Relaxed structures: C2/c Y2SiO5(10-1) on Cmcm BaZnOS(110)

1 cell of Y2SiO5(10-1) on 2 of BaZnOS(110), with [010] along [1-10]; the film is strained by +0.1% and −2.4% in the plane and +0.9% along its normal. The learned potential PET-MAD placed the film on the substrate, for up to three pairs of terminations. DFT then relaxed up to 6 Å on each side of the interface, with the rest of the substrate held and the rest of the film rigid, and the same atoms of each slab alone.

The interface (20 Ba, 100 O, 20 S, 16 Si, 32 Y and 20 Zn atoms), relaxed in r2SCAN+rVV10:
208
Lattice="0 6.7132 0 -12.1887 0 0 0 0 51.84" pbc="T T F"
S -10.666 3.465 6.535
S -4.572 3.465 6.535
Ba -7.618 2.953 7.116
Ba -1.524 2.953 7.116
Ba -10.665 0.067 7.779
Ba -4.571 0.067 7.779
S -7.62 6.024 7.869
S -1.525 6.024 7.869
Zn -10.666 3.237 8.798
Zn -4.571 3.237 8.798
O -9.127 2.078 9.28
O -6.116 2.082 9.281
O -3.033 2.078 9.28
O -0.022 2.082 9.281
Zn -7.619 0.824 9.603
Zn -1.525 0.824 9.603
S -10.665 5.017 10.354
S -4.571 5.017 10.354
Ba -7.618 3.988 10.729
Ba -1.523 3.988 10.729
Ba -10.666 1.367 11.507
Ba -4.572 1.367 11.507
S -7.62 0.287 11.857
S -1.526 0.287 11.857
Zn -10.665 4.467 12.621
Zn -4.571 4.467 12.621
O -9.142 3.259 12.991
O -6.094 3.259 12.991
O -3.047 3.259 12.991
O 0 3.259 12.991
Zn -7.618 2.05 13.361
Zn -1.524 2.05 13.361
S -10.665 6.209 14.144
S -4.571 6.209 14.144
Ba -7.618 5.146 14.469
Ba -1.524 5.146 14.469
Ba -10.665 2.523 15.273
Ba -4.571 2.523 15.273
S -7.618 1.46 15.598
S -1.524 1.46 15.598
Zn -10.665 5.619 16.381
Zn -4.571 5.619 16.381
O -9.142 4.41 16.751
O -6.094 4.41 16.751
O -3.047 4.41 16.751
O 0 4.41 16.751
Zn -7.618 3.202 17.121
Zn -1.524 3.202 17.121
S -10.665 0.647 17.903
S -4.571 0.647 17.903
Ba -7.618 6.297 18.229
Ba -1.524 6.297 18.229
Ba -10.665 3.675 19.032
Ba -4.571 3.675 19.032
S -7.618 2.611 19.358
S -1.524 2.611 19.358
Zn -10.651 0.042 20.159
Zn -4.569 6.706 20.154
O -3.026 5.521 20.422
O -12.146 5.526 20.504
O -6.066 5.472 20.45
O -9.118 5.591 20.497
Zn -7.632 4.37 20.896
Zn -1.506 4.363 20.898
Ba -1.468 0.794 21.812
S -10.662 1.778 21.754
Ba -7.639 0.825 21.91
S -4.607 1.54 21.876
Ba -4.576 4.54 22.76
Ba -10.655 4.817 22.921
S -1.533 3.951 23.163
S -7.614 4.106 23.192
Zn -10.384 1.29 24.037
O -2.221 0.617 24.101
Zn -4.156 0.725 24.061
O -8.494 0.922 24.316
Zn -1.166 5.824 24.824
O -5.194 5.949 24.767
O -11.44 6.591 24.755
Zn -7.241 6.294 24.943
O -10.28 3.087 25.132
O -4.059 2.255 25.375
Y -1.828 2.213 25.703
Y -8.057 2.784 25.682
O -0.513 4.141 25.856
O -6.507 1.278 25.984
O -7.509 4.917 26.293
Si -11.274 3.558 26.362
O -1.417 0.219 26.514
Si -5.092 1.808 26.564
Y -5.35 5.308 27.016
Y -11.474 6.711 27.065
O -11.661 2.233 27.2
O -10.561 4.645 27.328
O -5.427 3.127 27.404
O -4.507 0.649 27.535
O -9.374 0.429 27.825
O -3.307 4.878 27.803
O -8.319 2.854 28.026
O -2.224 2.428 28.054
Y -8.54 5.104 28.282
Y -2.471 0.161 28.381
Si -8.858 1.555 28.883
Si -2.769 3.759 28.852
O -0.282 0.334 29.044
O -6.423 5.064 28.989
Y -12.167 2.599 29.472
Y -6.062 2.749 29.514
O -1.436 4.369 29.571
O -7.542 1.02 29.667
O -10.017 1.991 29.922
O -3.891 3.373 29.956
O -8.759 5.324 30.534
O -2.643 0.004 30.595
O -5.132 1.028 30.786
O -11.236 4.331 30.791
Y -6.625 6.002 30.986
Y -0.527 6.08 30.985
O -0.239 1.654 31.466
O -6.335 3.712 31.467
Si -3.855 0.4 31.558
Si -9.95 4.972 31.555
Y -10.296 1.861 32.197
Y -4.208 3.506 32.202
O -4.471 5.781 32.29
O -10.553 6.303 32.288
O -3.387 1.44 32.717
O -9.49 3.939 32.72
O -8.194 1.43 32.875
O -2.108 3.935 32.874
O -7.132 5.777 33.31
O -1.026 6.305 33.309
Y -1.29 1.867 33.393
Y -7.39 3.506 33.398
Si -7.738 0.396 34.041
Si -1.644 4.971 34.038
O -11.351 1.661 34.128
O -5.258 3.711 34.129
Y -4.973 6.002 34.61
Y -11.065 6.084 34.609
O -6.45 1.046 34.785
O -0.355 4.341 34.791
O -8.922 0.019 35.062
O -2.834 5.327 35.057
O -1.582 1.994 35.645
O -7.668 3.399 35.651
O -4.053 0.964 35.926
O -10.148 4.384 35.917
Y -11.627 2.645 36.1
Y -5.529 2.723 36.098
O -11.337 0.356 36.581
O -5.241 5.01 36.579
Si -2.764 1.615 36.668
Si -8.857 3.757 36.671
Y -9.21 0.15 37.315
Y -3.109 5.218 37.31
O -9.473 2.425 37.404
O -3.367 2.947 37.401
O -2.303 0.582 37.833
O -8.389 4.796 37.831
O -7.11 0.578 37.987
O -1.007 4.786 37.988
O -12.134 2.421 38.423
O -6.028 2.948 38.422
Y -0.204 0.15 38.512
Y -6.291 5.224 38.506
O -10.26 0.355 39.242
Si -6.646 1.614 39.151
Si -0.551 3.753 39.154
O -4.164 5.018 39.241
Y -9.975 2.645 39.723
Y -3.878 2.728 39.723
O -5.356 0.985 39.905
O -11.451 4.402 39.899
O -7.825 1.966 40.195
O -1.727 3.406 40.202
O -0.409 0.156 40.728
O -6.503 5.226 40.723
O -2.929 1.062 41.008
O -9.025 4.315 40.996
Y -4.383 6.002 41.162
Y -10.478 6.089 41.164
Si -1.633 0.403 41.717
Si -7.728 4.972 41.708
O -10.283 1.744 41.769
O -4.191 3.634 41.767
O -2.213 5.71 42.316
O -8.308 6.376 42.311
Y -8.113 1.917 42.537
Y -2.024 3.453 42.539
O -1.28 1.323 43.019
O -7.376 4.05 43.009
O -4.921 5.967 43.305
O -11.014 6.125 43.31
O -6.13 1.621 43.663
Y -11.262 1.684 43.7
Y -5.172 3.697 43.696
O -0.04 3.756 43.655
O -9.227 1.352 44.353
O -3.138 4.022 44.355
Si -5.55 0.293 44.453
Si -11.645 5.078 44.452
Y -8.748 5.962 44.541
Y -2.652 6.121 44.547
O -0.595 5.965 45.178
O -6.692 6.115 45.17
O -4.235 0.687 45.3
O -10.328 4.671 45.29

The strained slab of C2/c Y2SiO5(10-1) alone (80 O, 16 Si and 32 Y atoms), relaxed in r2SCAN+rVV10:
128
Lattice="0 6.7132 0 -12.1887 0 0 0 0 33.6" pbc="T T F"
O -6.271 1.3 6.895
O -0.177 4.067 6.883
O -3.803 2.571 6.976
O -9.897 2.8 6.98
Y -7.848 2.619 7.595
Y -1.756 2.759 7.596
Si -4.951 1.72 7.724
Si -11.047 3.657 7.719
O -1.266 0.663 7.807
O -7.36 4.715 7.804
Y -11.428 0.328 8.454
O -4.366 0.408 8.538
O -10.463 4.973 8.527
Y -5.335 5.056 8.456
O -11.67 2.594 8.844
O -5.574 2.789 8.844
O -9.219 0.697 9.131
O -3.125 4.679 9.127
Y -2.375 0.098 9.621
Y -8.473 5.278 9.617
O -2.187 2.352 9.84
O -8.28 3.026 9.835
O -0.213 0.277 10.389
Si -8.864 1.619 10.431
Si -2.771 3.761 10.431
O -6.311 5.105 10.389
Y -0.023 2.642 10.991
Y -6.116 2.74 10.992
O -7.569 0.961 11.146
O -1.474 4.423 11.139
O -10.091 1.868 11.42
O -3.997 3.519 11.422
O -2.676 0.054 11.957
O -8.771 5.322 11.951
O -5.148 1.056 12.259
O -11.244 4.327 12.257
Y -6.624 6.008 12.431
Y -0.525 6.086 12.429
O -0.238 1.66 12.911
O -6.334 3.718 12.912
Si -3.854 0.406 13.002
Si -9.949 4.978 12.999
Y -10.294 1.867 13.642
Y -4.207 3.512 13.646
O -4.47 5.787 13.735
O -10.552 6.309 13.732
O -3.386 1.446 14.162
O -9.489 3.945 14.165
O -8.193 1.436 14.319
O -2.107 3.941 14.318
Y -1.288 1.873 14.837
Y -7.389 3.512 14.843
O -7.131 5.783 14.754
O -1.025 6.311 14.754
Si -7.737 0.402 15.486
Si -1.643 4.977 15.482
O -11.35 1.667 15.572
O -5.257 3.717 15.574
Y -4.972 6.008 16.055
Y -11.064 6.09 16.054
O -6.448 1.052 16.23
O -0.353 4.347 16.236
O -8.921 0.025 16.506
O -2.833 5.333 16.501
O -1.581 2 17.09
O -7.667 3.405 17.096
O -4.052 0.97 17.37
O -10.147 4.39 17.361
Y -11.626 2.651 17.544
Y -5.527 2.729 17.543
O -11.336 0.362 18.025
O -5.24 5.016 18.024
Si -2.762 1.621 18.113
Si -8.856 3.763 18.116
Y -9.209 0.156 18.76
O -9.472 2.43 18.848
O -3.365 2.953 18.846
Y -3.108 5.224 18.755
O -2.302 0.588 19.278
O -8.388 4.802 19.275
O -7.109 0.584 19.432
O -1.006 4.792 19.433
O -12.133 2.426 19.868
O -6.027 2.954 19.867
Y -0.203 0.156 19.956
Y -6.29 5.23 19.951
Si -6.645 1.62 20.596
Si -0.55 3.759 20.599
O -10.259 0.361 20.687
O -4.163 5.024 20.686
Y -9.974 2.651 21.168
Y -3.877 2.734 21.168
O -5.355 0.99 21.35
O -11.45 4.409 21.344
O -7.823 1.972 21.639
O -1.726 3.412 21.647
O -0.408 0.162 22.172
O -6.502 5.232 22.168
O -9.024 4.321 22.441
O -2.928 1.069 22.452
Y -4.382 6.008 22.607
Y -10.477 6.095 22.609
Si -1.631 0.408 23.162
O -10.282 1.75 23.213
O -4.189 3.64 23.211
Si -7.727 4.978 23.153
O -2.212 5.716 23.761
O -8.307 6.382 23.756
Y -8.111 1.923 23.982
Y -2.023 3.459 23.984
O -1.279 1.329 24.464
O -7.375 4.056 24.454
O -4.92 5.973 24.75
O -11.013 6.131 24.755
O -6.129 1.627 25.108
Y -11.261 1.69 25.145
Y -5.171 3.703 25.141
O -0.039 3.762 25.1
O -9.226 1.358 25.798
O -3.137 4.028 25.8
Si -5.549 0.299 25.898
Si -11.644 5.085 25.897
Y -8.747 5.968 25.986
Y -2.651 6.127 25.992
O -0.594 5.971 26.622
O -6.691 6.121 26.615
O -4.234 0.693 26.745
O -10.327 4.677 26.735

The interface (20 Ba, 100 O, 20 S, 16 Si, 32 Y and 20 Zn atoms), relaxed in r2SCAN+rVV10:
208
Lattice="0 6.7132 0 -12.1887 0 0 0 0 51.84" pbc="T T F"
Zn -10.665 2.069 6.598
Zn -4.571 2.069 6.598
O -9.119 1.114 6.96
O -6.113 1.108 6.963
O -3.025 1.114 6.96
O -0.018 1.108 6.963
Zn -7.619 0.054 7.198
Zn -1.525 0.054 7.198
S -10.666 4.039 7.689
S -4.572 4.039 7.689
Ba -7.618 2.984 8.115
Ba -1.523 2.984 8.115
Ba -10.666 0.135 8.969
Ba -4.572 0.135 8.969
S -7.622 5.845 9.288
S -1.527 5.845 9.288
Zn -10.665 3.32 9.948
Zn -4.571 3.32 9.948
O -9.134 2.145 10.384
O -6.101 2.144 10.385
O -3.04 2.145 10.384
O -0.007 2.144 10.385
Zn -7.618 0.936 10.745
Zn -1.524 0.936 10.745
S -10.665 5.057 11.542
S -4.571 5.057 11.542
Ba -7.618 3.994 11.868
Ba -1.524 3.994 11.868
Ba -10.665 1.372 12.671
Ba -4.571 1.372 12.671
S -7.618 0.308 12.997
S -1.524 0.308 12.997
Zn -10.665 4.467 13.779
Zn -4.571 4.467 13.779
O -9.142 3.259 14.15
O -6.094 3.259 14.15
O -3.047 3.259 14.15
O 0 3.259 14.15
Zn -7.618 2.05 14.52
Zn -1.524 2.05 14.52
S -10.665 6.209 15.302
S -4.571 6.209 15.302
Ba -7.618 5.146 15.628
Ba -1.524 5.146 15.628
Ba -10.665 2.523 16.431
Ba -4.571 2.523 16.431
S -7.618 1.46 16.756
S -1.524 1.46 16.756
Zn -10.665 5.619 17.539
Zn -4.571 5.619 17.539
O -9.142 4.41 17.909
O -6.094 4.41 17.909
O -3.047 4.41 17.909
O 0 4.41 17.909
Zn -7.618 3.202 18.279
Zn -1.524 3.202 18.279
S -10.678 0.653 19.076
S -4.546 0.668 19.053
Ba -7.62 6.304 19.365
Ba -1.519 6.277 19.384
Ba -10.667 3.656 20.179
Ba -4.575 3.665 20.182
S -1.524 2.585 20.512
S -7.618 2.673 20.549
Zn -10.687 0.016 21.328
Zn -4.552 0.059 21.301
O -9.182 5.498 21.519
O -6.071 5.568 21.473
O -3.047 5.516 21.632
O -0.014 5.5 21.604
Zn -1.518 4.323 22.052
Zn -7.596 4.5 22.056
Ba -7.6 0.911 23.049
S -4.585 1.626 23.04
Ba -1.551 0.727 23.084
S -10.651 1.457 23.15
Ba -10.631 4.606 23.898
Ba -4.465 4.697 23.873
S -1.442 3.769 24.29
S -7.495 4.829 24.355
O -0.762 0.619 25.534
O -6.953 1.633 25.495
O -3.296 6.388 25.521
Y -4.827 1.321 25.935
O -9.449 2.911 25.853
Y -10.914 1.197 26.036
O -10.532 5.76 26.24
O -4.409 3.395 26.256
Si -2.005 0.117 26.417
Si -8.099 2.221 26.473
Y -2.309 3.621 26.946
Y -8.454 5.308 26.938
O -8.734 0.901 27.227
O -2.614 1.394 27.242
O -1.55 5.676 27.468
O -0.155 3.163 27.614
O -7.531 3.292 27.558
O -6.319 5.856 27.588
O -5.259 1.488 28.212
Y -5.455 3.808 28.208
Y -11.584 5.282 28.173
O -11.377 0.825 28.271
Si -5.878 0.103 28.83
Si -11.963 2.219 28.896
O -3.338 3.515 28.925
O -9.468 5.469 28.907
Y -9.194 1.087 29.456
Y -3.12 1.204 29.459
O -4.582 6.098 29.511
O -10.665 2.872 29.607
O -7.058 0.388 29.878
O -0.994 1.94 29.889
O -11.882 5.215 30.45
O -5.774 3.79 30.466
O -8.263 2.779 30.761
O -2.173 6.23 30.764
Y -9.729 4.54 30.917
Y -3.639 4.462 30.918
O -9.441 0.114 31.398
O -3.349 2.172 31.399
Si -6.964 3.432 31.487
Si -0.869 5.574 31.49
Y -7.309 0.321 32.129
Y -1.222 1.966 32.134
O -1.485 4.241 32.223
O -7.567 4.764 32.22
O -0.401 6.613 32.65
O -6.503 2.399 32.652
O -11.31 2.395 32.806
O -5.207 6.603 32.807
O -4.146 4.237 33.242
O -10.228 4.765 33.241
Y -10.492 0.328 33.325
Y -4.404 1.966 33.331
Si -10.846 3.431 33.97
Si -4.751 5.57 33.973
O -8.365 0.121 34.06
O -2.272 2.172 34.061
Y -8.078 4.545 34.542
Y -1.986 4.462 34.542
O -9.557 2.801 34.724
O -3.463 6.219 34.718
O -12.036 3.787 34.989
O -5.935 5.192 34.994
O -10.784 0.454 35.577
O -4.682 1.859 35.583
O -7.161 2.844 35.849
O -1.066 6.138 35.858
Y -8.641 1.105 36.032
Y -2.542 1.183 36.03
O -2.254 3.471 36.511
O -8.351 5.529 36.513
Si -11.966 0.075 36.6
Si -5.871 2.217 36.603
Y -0.122 3.678 37.243
Y -6.223 5.323 37.247
O -6.487 0.885 37.336
O -0.38 1.407 37.333
O -5.403 3.256 37.763
O -11.505 5.755 37.766
O -10.209 3.247 37.92
O -4.124 5.752 37.919
O -9.148 0.881 38.355
O -3.042 1.408 38.355
Y -3.305 3.684 38.438
Y -9.406 5.323 38.444
Si -3.66 0.074 39.083
Si -9.753 2.213 39.087
O -1.178 3.478 39.173
O -7.274 5.528 39.175
Y -6.988 1.105 39.656
Y -0.892 1.188 39.655
O -8.465 2.863 39.831
O -2.37 6.158 39.837
O -4.838 0.426 40.127
O -10.93 1.866 40.134
O -3.517 3.686 40.655
O -9.611 5.329 40.66
O -6.038 2.775 40.929
O -12.132 6.236 40.94
Y -7.491 4.549 41.097
Y -1.397 4.462 41.094
Si -4.742 3.432 41.641
Si -10.835 5.576 41.649
O -7.297 0.204 41.701
O -1.204 2.094 41.699
O -11.415 4.17 42.248
O -5.322 4.836 42.243
Y -5.126 0.377 42.469
Y -11.226 1.913 42.471
O -4.389 2.51 42.941
O -10.482 6.496 42.952
O -1.935 4.427 43.237
O -8.028 4.585 43.242
Y -8.275 0.144 43.632
O -3.144 0.081 43.596
O -9.243 2.216 43.587
Y -2.185 2.157 43.629
O -0.152 2.482 44.288
O -6.241 6.525 44.286
Si -8.659 3.539 44.384
Si -2.564 5.467 44.386
Y -5.762 4.422 44.473
Y -11.854 4.582 44.48
O -9.797 4.425 45.11
O -3.705 4.575 45.103
O -7.341 3.131 45.222
O -1.248 5.86 45.233

The interface (20 Ba, 100 O, 20 S, 16 Si, 32 Y and 20 Zn atoms), relaxed in r2SCAN+rVV10:
208
Lattice="0 6.7132 0 -12.1887 0 0 0 0 53.76" pbc="T T F"
S -10.666 3.465 7.382
S -4.572 3.465 7.382
Ba -7.618 2.953 7.963
Ba -1.524 2.953 7.963
Ba -10.665 0.067 8.626
Ba -4.571 0.067 8.626
S -7.62 6.024 8.715
S -1.525 6.024 8.715
Zn -10.666 3.237 9.644
Zn -4.571 3.237 9.644
O -9.127 2.078 10.126
O -6.116 2.082 10.127
O -3.033 2.078 10.126
O -0.022 2.082 10.127
Zn -7.619 0.824 10.45
Zn -1.525 0.824 10.45
S -10.665 5.017 11.201
S -4.571 5.017 11.201
Ba -7.618 3.988 11.575
Ba -1.523 3.988 11.575
Ba -10.666 1.367 12.353
Ba -4.572 1.367 12.353
S -7.62 0.287 12.703
S -1.526 0.287 12.703
Zn -10.665 4.467 13.467
Zn -4.571 4.467 13.467
O -9.142 3.259 13.838
O -6.094 3.259 13.838
O -3.047 3.259 13.838
O 0 3.259 13.838
Zn -7.618 2.05 14.208
Zn -1.524 2.05 14.208
S -10.665 6.209 14.99
S -4.571 6.209 14.99
Ba -7.618 5.146 15.316
Ba -1.524 5.146 15.316
Ba -10.665 2.523 16.119
Ba -4.571 2.523 16.119
S -7.618 1.46 16.445
S -1.524 1.46 16.445
Zn -10.665 5.619 17.227
Zn -4.571 5.619 17.227
O -9.142 4.41 17.597
O -6.094 4.41 17.597
O -3.047 4.41 17.597
O 0 4.41 17.597
Zn -7.618 3.202 17.967
Zn -1.524 3.202 17.967
S -10.665 0.647 18.75
S -4.571 0.647 18.75
Ba -7.618 6.297 19.075
Ba -1.524 6.297 19.075
Ba -10.665 3.675 19.879
Ba -4.571 3.675 19.879
S -7.618 2.611 20.204
S -1.524 2.611 20.204
Zn -10.672 0.06 20.959
Zn -4.554 6.65 20.971
O -9.113 5.618 21.325
O -6.087 5.483 21.395
O -3.053 5.462 21.353
O -0.011 5.608 21.374
Zn -7.647 4.363 21.824
Zn -1.498 4.359 21.805
S -4.582 1.669 22.44
S -10.666 1.922 22.389
Ba -7.639 0.818 22.762
Ba -1.501 0.806 22.937
Ba -4.582 4.479 23.622
Ba -10.642 4.911 23.558
S -7.734 3.845 24.13
S -1.409 3.803 24.113
Zn -4.569 0.88 24.54
Zn -10.501 1.529 24.552
O -9.139 0.055 24.792
O -2.988 6.45 24.909
O -11.982 0.363 25.221
O -5.658 6.114 25.395
Zn -1.167 5.717 25.572
Zn -7.537 5.923 25.616
O -5.17 2.256 25.715
O -11.038 4.638 26.141
O -9.995 2.198 26.482
Y -10.336 6.636 26.726
Y -3.971 5.863 26.816
Si -4.484 2.276 27.169
Si -10.501 3.577 27.215
O -8.098 0.142 27.343
O -3.804 3.724 27.334
O -1.728 5.314 27.411
O -3.206 1.266 27.47
Y -7.733 2.356 27.695
Y -1.677 3.033 27.793
O -9.162 4.158 27.954
O -5.627 1.886 28.257
O -11.668 3.305 28.3
O -6.635 4.42 28.865
O -10.434 6.687 28.95
O -4.269 5.811 29.07
O -0.73 1.12 29.188
Y -8.295 5.919 29.316
Y -2.117 6.091 29.429
O -7.964 1.624 29.737
O -1.865 3.815 29.801
Si -5.465 5.022 29.815
Si -11.616 0.461 29.924
Y -5.82 1.774 30.466
Y -11.913 3.549 30.52
O -0.038 5.839 30.662
O -6.229 6.207 30.672
O -4.965 3.872 30.852
O -11.113 1.497 31.063
O -3.703 1.409 31.174
O -9.787 3.973 31.162
Y -8.986 1.869 31.7
Y -2.921 3.507 31.727
O -2.646 5.76 31.709
O -8.779 6.336 31.662
Si -3.264 0.407 32.372
Si -9.359 4.981 32.369
O -6.877 1.672 32.459
O -0.784 3.722 32.46
Y -0.499 6.012 32.941
Y -6.591 6.095 32.941
O -1.975 1.056 33.117
O -8.069 4.352 33.123
O -4.447 0.029 33.393
O -10.548 5.338 33.388
O -9.296 2.005 33.976
O -3.194 3.409 33.982
O -5.673 4.394 34.248
O -11.767 0.975 34.257
Y -7.153 2.656 34.431
Y -1.054 2.734 34.429
O -6.863 0.366 34.912
O -0.767 5.021 34.91
Si -10.478 1.626 34.999
Si -4.383 3.767 35.002
Y -4.736 0.16 35.646
Y -10.823 5.228 35.641
O -4.999 2.435 35.735
O -11.081 2.957 35.732
O -10.018 0.593 36.164
O -3.915 4.807 36.162
O -2.636 0.589 36.318
O -8.722 4.797 36.319
Y -7.918 0.16 36.843
O -7.66 2.431 36.754
O -1.554 2.959 36.754
Y -1.817 5.235 36.837
Si -2.172 1.625 37.482
Si -8.265 3.764 37.486
O -5.786 0.365 37.574
O -11.879 5.028 37.572
Y -11.593 2.738 38.054
Y -5.501 2.656 38.054
O -0.882 0.995 38.236
O -6.977 4.413 38.23
O -3.362 1.981 38.501
O -9.449 3.386 38.506
O -8.196 0.053 39.096
O -2.11 5.361 39.09
O -10.675 1.038 39.361
O -4.58 4.331 39.37
Y -12.155 6.012 39.544
Y -6.056 6.09 39.543
O -5.769 1.664 40.024
O -11.865 3.723 40.025
Si -9.385 0.411 40.116
Si -3.291 4.982 40.113
Y -3.637 1.872 40.755
Y -9.738 3.517 40.76
O -10.001 5.792 40.848
O -3.894 6.314 40.846
O -8.924 1.435 41.287
O -2.822 3.957 41.279
O -1.538 1.497 41.487
O -7.632 3.894 41.473
O -0.427 5.838 41.863
O -6.519 6.265 41.86
Y -6.827 1.823 42.018
Y -0.735 3.569 42.024
Si -1.035 0.445 42.609
Si -7.127 4.942 42.601
O -4.665 1.609 42.666
O -10.762 3.777 42.67
Y -4.349 5.979 43.18
Y -10.444 6.121 43.182
O -11.971 1.102 43.396
O -5.874 4.279 43.383
O -8.299 5.383 43.608
O -2.207 6.712 43.615
O -6.978 1.918 44.313
O -0.882 3.474 44.319
O -9.518 1.125 44.376
O -3.424 4.264 44.376
Y -4.807 2.465 44.601
Y -10.9 2.922 44.606
O -4.488 0.296 45.119
O -10.575 5.09 45.121
Si -8.24 1.59 45.302
Si -2.148 3.798 45.305
Y -2.526 0.182 45.758
Y -8.611 5.204 45.754
O -2.716 2.37 45.908
O -8.806 3.015 45.909
O -7.915 0.435 46.371
O -1.828 4.951 46.378

The strained slab of C2/c Y2SiO5(10-1) alone (80 O, 16 Si and 32 Y atoms), relaxed in r2SCAN+rVV10:
128
Lattice="0 6.7132 0 -12.1887 0 0 0 0 33.6" pbc="T T F"
O -4.737 0.45 6.67
O -10.837 4.976 6.671
O -9.961 2.393 7.139
O -3.862 3.032 7.139
Y -10.134 0.203 7.292
Y -4.036 5.223 7.29
Si -4.428 1.605 7.744
Si -10.524 3.821 7.745
O -8.177 0.317 7.939
O -2.08 5.108 7.942
Y -7.865 2.486 8.452
Y -1.77 2.938 8.456
O -3.155 1.138 8.677
O -5.697 1.929 8.724
O -11.79 3.499 8.729
O -9.247 4.289 8.671
O -10.452 0.035 9.439
O -4.359 5.391 9.437
O -0.698 1.125 9.648
O -6.793 4.297 9.653
Y -8.32 6.001 9.878
Y -2.226 6.137 9.878
Si -11.632 0.475 10.441
O -7.999 1.624 10.386
O -1.904 3.801 10.389
Si -5.538 4.954 10.442
Y -5.836 1.838 11.022
Y -11.929 3.595 11.026
O -0.052 5.863 11.182
O -6.149 6.28 11.18
O -11.129 1.524 11.569
O -5.031 3.907 11.569
O -9.822 3.98 11.746
O -3.738 1.446 11.755
O -2.67 5.799 12.212
O -8.774 6.346 12.209
Y -9.025 1.891 12.299
Y -2.931 3.535 12.304
Si -3.267 0.426 12.928
Si -9.362 5 12.924
O -6.88 1.69 13.014
O -0.788 3.741 13.016
Y -0.502 6.031 13.497
Y -6.594 6.114 13.496
O -1.979 1.075 13.672
O -8.072 4.371 13.678
O -4.451 0.048 13.948
O -10.552 5.356 13.943
O -9.3 2.023 14.532
O -3.198 3.428 14.538
O -11.771 0.994 14.812
O -5.677 4.413 14.803
Y -7.157 2.675 14.986
Y -1.058 2.752 14.985
O -6.867 0.385 15.467
O -0.77 5.04 15.466
Si -10.482 1.644 15.555
Si -4.386 3.786 15.558
Y -4.739 0.179 16.202
Y -10.827 5.247 16.197
O -5.003 2.454 16.29
O -11.085 2.976 16.288
O -10.021 0.612 16.72
O -3.919 4.826 16.717
O -2.639 0.608 16.874
O -8.725 4.816 16.875
O -7.663 2.45 17.31
O -1.557 2.978 17.309
Y -7.922 0.179 17.398
Y -1.821 5.253 17.393
Si -2.175 1.644 18.038
Si -8.269 3.782 18.041
O -5.79 0.384 18.129
O -11.882 5.047 18.128
Y -5.504 2.675 18.61
Y -11.596 2.757 18.61
O -0.886 1.014 18.792
O -6.981 4.432 18.786
O -3.365 2 19.057
O -9.453 3.405 19.062
O -2.113 5.38 19.645
O -8.2 0.072 19.651
O -10.679 1.057 19.917
O -4.584 4.35 19.926
Y -12.159 6.031 20.1
Y -6.06 6.109 20.098
O -5.772 1.683 20.579
O -11.868 3.742 20.581
Si -9.388 0.43 20.671
Si -3.295 5.001 20.668
Y -3.64 1.891 21.311
Y -9.741 3.536 21.315
O -10.005 5.811 21.404
O -3.898 6.333 21.401
O -8.928 1.454 21.842
O -2.825 3.976 21.834
O -1.541 1.516 22.042
O -7.635 3.913 22.029
O -0.431 5.856 22.419
O -6.522 6.284 22.416
Y -6.83 1.842 22.573
Y -0.738 3.588 22.58
Si -1.039 0.463 23.165
O -4.669 1.628 23.221
O -10.766 3.796 23.226
Si -7.131 4.961 23.156
Y -4.353 5.998 23.735
Y -10.447 6.14 23.738
O -5.878 4.297 23.939
O -11.974 1.121 23.952
O -2.21 0.018 24.171
O -8.302 5.402 24.164
O -9.522 1.143 24.932
O -6.981 1.937 24.868
O -0.886 3.493 24.875
O -3.427 4.283 24.931
Y -4.81 2.484 25.157
Y -10.903 2.941 25.162
O -4.491 0.315 25.675
O -10.578 5.109 25.676
Si -8.243 1.608 25.858
Si -2.152 3.817 25.861
Y -2.529 0.201 26.314
Y -8.614 5.223 26.309
O -2.719 2.389 26.463
O -8.81 3.034 26.465
O -7.919 0.454 26.927
O -1.832 4.97 26.933
